Relaxed surfaces of Ba2AgP (R-3m)

Miller indices refer to the conventional cell with roughly a = 4.7 Å, c = 23.3 Å. A slab's termination, or an adsorbate's site, needn't be the most stable one. Unless it was free, the lattice is the bulk crystal's, which may come from another functional.

A (0001) slab (4 Ag, 8 Ba and 4 P atoms), relaxed in r2SCAN:
16
Lattice="4.7134 0 0 0 8.1638 0 0 0 31.909" pbc="T T F"
Ag 0 0.11 8.001
Ba 2.357 6.941 10.179
Ba 0 2.596 10.342
P 0 5.436 11.826
P 2.357 1.364 12.031
Ba 2.357 4.15 13.565
Ba 0 8.092 13.653
Ag 0 2.765 15.9
Ag 2.357 6.759 16.009
Ba 2.357 1.432 18.256
Ba 0 5.374 18.344
P 0 8.16 19.878
P 2.357 4.088 20.083
Ba 2.357 6.929 21.567
Ba 0 2.584 21.73
Ag 2.357 1.251 23.908

A (0001) slab (2 Ag, 4 Ba and 2 P atoms), relaxed in r2SCAN with the first 3 atoms held:
8
Lattice="4.7134 0 0 -2.3567 4.0819 0 0 0 29.5608" pbc="T T F"
P 2.357 1.361 11.927
Ba 0 0 13.606
Ag 0 2.721 15.955
Ag 0 0 7.92
Ba 0 2.721 10.13
Ba 2.357 1.361 18.183
P 0 0 20.028
Ba 0 2.721 21.549

A (10-14) slab (5 Ag, 10 Ba and 5 P atoms), relaxed in r2SCAN:
20
Lattice="4.7134 0 0 0 9.7209 0 0 0 29.7033" pbc="T T F"
Ba 0 5.299 8.004
Ag 2.357 2.569 8.069
P 2.357 7.308 8.226
Ba 0 9.479 8.282
Ba 2.357 7.564 11.348
P 0 0.012 11.449
Ag 0 4.863 11.483
Ba 2.357 2.158 11.625
Ba 0 0.144 14.643
P 2.357 2.285 14.852
Ag 2.357 7.146 14.852
Ba 0 4.426 15.06
Ba 2.357 2.413 18.079
Ag 0 9.429 18.22
P 0 4.558 18.254
Ba 2.357 6.728 18.355
Ba 0 4.812 21.421
P 2.357 6.984 21.477
Ag 2.357 2.002 21.635
Ba 0 8.993 21.7

A (10-17) slab (12 Ag, 24 Ba and 12 P atoms), relaxed in r2SCAN:
48
Lattice="9.4267 0 0 -2.3567 12.4736 0 0 0 31.6147" pbc="T T F"
Ag -0.004 7.598 7.933
Ba 2.229 5.07 8.879
Ba 7.198 5.067 8.881
P 4.71 3.067 9.324
P 0.004 2.952 9.502
Ba 2.395 0.997 9.695
Ba 7.031 1.011 9.719
Ag 7.05 10.962 10.521
Ag 2.371 10.953 10.563
Ba -0.006 8.361 11.355
Ba 4.719 8.395 11.501
P 7.06 6.247 11.821
P 2.366 6.256 11.817
Ba 4.708 4.13 12.272
Ba 0.005 4.136 12.402
Ag 2.384 1.556 13.167
Ag 7.043 1.567 13.181
Ba 2.359 11.479 14.096
Ba 7.068 11.482 14.058
P 4.717 9.341 14.506
P -0.003 9.358 14.458
Ba 2.339 7.243 14.868
Ba 7.088 7.239 14.871
Ag 4.71 4.661 15.745
Ag 0.004 4.696 15.87
Ba 2.374 2.113 16.746
Ba 7.052 2.117 16.744
P -0.003 0.015 17.109
P 4.716 -0.001 17.157
Ba -0.002 10.351 17.519
Ba 4.715 10.349 17.557
Ag 2.33 7.8 18.448
Ag 7.097 7.79 18.434
Ba 4.709 5.22 19.212
Ba 0.005 5.227 19.343
P 2.347 3.101 19.798
P 7.08 3.11 19.794
Ba -0.005 0.961 20.114
Ba 4.72 0.996 20.26
Ag -0.015 10.878 21.051
Ag 4.733 10.868 21.094
Ba 7.109 8.346 21.896
Ba 2.318 8.36 21.92
P 4.709 6.404 22.113
P 0.004 6.29 22.291
Ba 2.484 4.287 22.736
Ba 6.942 4.29 22.733
Ag 4.718 1.758 23.682

A (1 0 -1 10) slab (7 Ag, 14 Ba and 7 P atoms), relaxed in r2SCAN:
28
Lattice="4.7134 0 0 0 15.8116 0 0 0 29.7795" pbc="T T F"
Ba 0 8.457 8.148
Ag 0 0.142 8.891
P 2.357 6.633 9.024
Ba 0 4.485 9.56
Ag 2.357 1.512 9.751
Ba 2.357 12.851 9.932
P 0 10.605 10.488
Ba 2.357 8.608 11.526
Ba 0 0.259 12.126
Ag 0 6.164 12.735
P 2.357 13.978 12.87
Ba 0 11.994 13.504
Ba 2.357 3.806 14.103
P 0 1.761 14.89
Ag 2.357 9.667 14.89
Ba 2.357 15.528 15.676
Ba 0 7.34 16.276
P 2.357 5.356 16.91
Ag 0 13.17 17.044
Ba 0 3.264 17.653
Ba 2.357 10.726 18.253
P 0 8.73 19.292
Ba 2.357 6.483 19.848
Ag 2.357 2.011 20.029
Ba 0 14.849 20.219
P 2.357 12.701 20.756
Ag 0 3.381 20.889
Ba 0 10.877 21.632
